Relaxed structures from a DFT study of the reaction Al-N + HF → Al-F + H-N of one molecule with one Al-N bond in amorphous AlN

They can include metastable forms, forms that only their symmetry keeps from distorting, and reference structures, such as a clean host or a free molecule. Many lattices were held, and may come from another functional. Learned potentials proposed many of the starting structures, and made any amorphous part.

A cell of the film after the reaction (54 Al, 1 F, 1 H and 54 N atoms), relaxed in r2SCAN+rVV10:
110
Lattice="10.9752 -0.1282 -0.0879 -0.1298 10.3361 -0.1407 -0.0897 -0.1391 10.4446" pbc="T T T"
N 1.384 10.184 -0.103
H 10.13 0.644 -0.04
N 5.627 2.499 0.143
Al 2.833 6.691 0.066
N 5.994 5.398 0.184
N 10.47 3.943 0.286
N 10.865 7.901 0.405
Al 7.03 6.836 0.539
Al 0.75 2.721 0.655
N 3.765 8.273 0.701
Al 3.849 2.545 0.857
Al 7.575 9.351 1.121
N 8.682 6.11 1.233
Al 2.629 9.72 1.197
N 6.318 0.176 1.252
N 1.844 5.829 1.299
Al -0.033 9.754 1.283
N 8.459 2.756 1.597
Al 6.76 1.998 1.68
Al 9.344 4.454 1.684
N 3.509 1 1.836
Al 0.592 6.949 1.824
Al 5.432 4.912 1.93
N 6.685 7.859 2.059
N 9.21 10.036 2.064
Al 4.805 7.893 2.24
N 3.986 3.712 2.264
Al 5.072 0.347 2.593
N 0.519 2.346 2.585
N 1.291 9.854 2.551
Al 9.502 1.638 2.694
Al 2.887 5.204 2.681
Al 7.791 6.567 2.821
N 4.436 6.226 2.882
Al 2.027 1.242 3.033
N 6.928 4.962 3.3
N 5.916 1.79 3.411
N 9.932 4.643 3.475
N 4.509 9.249 3.477
N 0.51 7.339 3.562
Al 8.817 9.22 3.764
Al 4.394 2.753 3.863
Al 0.513 3.76 3.925
Al 0.64 9.091 4.029
N 8.68 7.37 4.187
Al 8.33 4.03 4.328
N 1.945 4.917 4.298
Al 5.478 5.627 4.333
Al 10.166 6.305 4.32
N 8.683 2.136 4.392
N 2.939 1.434 4.687
Al 5.821 8.854 4.774
N 7.38 9.864 4.796
Al 7.004 1.35 4.857
Al 3.339 9.856 4.85
N 10.248 9.88 5.002
N 4.79 4.107 5.086
Al 1.654 6.875 5.141
N 5.931 7.052 5.383
N 1.876 8.828 5.354
Al 9.978 1.531 5.588
N 0.319 3.004 5.699
Al 3.15 4.645 5.702
Al 7.72 6.761 5.706
N 8.483 4.918 6.031
N -0.009 6.481 6.133
N 4.581 9.338 6.129
Al 8.613 9.606 6.248
Al 1.993 2.112 6.263
N 3.09 6.393 6.34
Al 10.829 4.531 6.482
N 6.166 1.792 6.577
Al 4.586 7.512 6.626
Al 0.779 9.587 6.564
Al 5.175 3.378 6.751
N 8.177 7.98 7.026
N 3.228 3.265 7.088
N 9.189 0.914 7.171
Al 5.209 0.275 7.428
Al 9.867 7.234 7.388
N 1.352 0.868 7.561
Al 7.955 4.648 7.789
Al 7.583 1.5 7.886
Al 2.228 6.159 7.948
N 10.689 8.867 7.899
N 6.02 4.564 7.961
N 0.94 4.694 8.131
Al 10.608 0.493 8.3
N 5.231 7.577 8.423
Al 6.967 8.477 8.437
N 6.685 -0.048 8.48
N 9.364 5.922 8.691
Al 2.518 3.759 8.755
N 8.002 3.095 8.871
N 4.07 0.114 9.05
Al 5.075 5.784 8.963
N 2.195 7.647 8.961
N 3.356 5.316 9.238
Al 2.332 0.816 9.258
Al 10.674 4.804 9.316
Al 3.833 8.585 9.271
Al 0.755 8.569 9.452
Al 6.357 3.691 9.642
Al 5.702 0.549 9.999
N 10.487 1.312 9.956
N 2.295 2.521 10.114
N 7.764 8.089 10.054
F 8.132 0.826 10.22
Al 9.011 2.428 10.264
Al 9.231 6.987 10.258
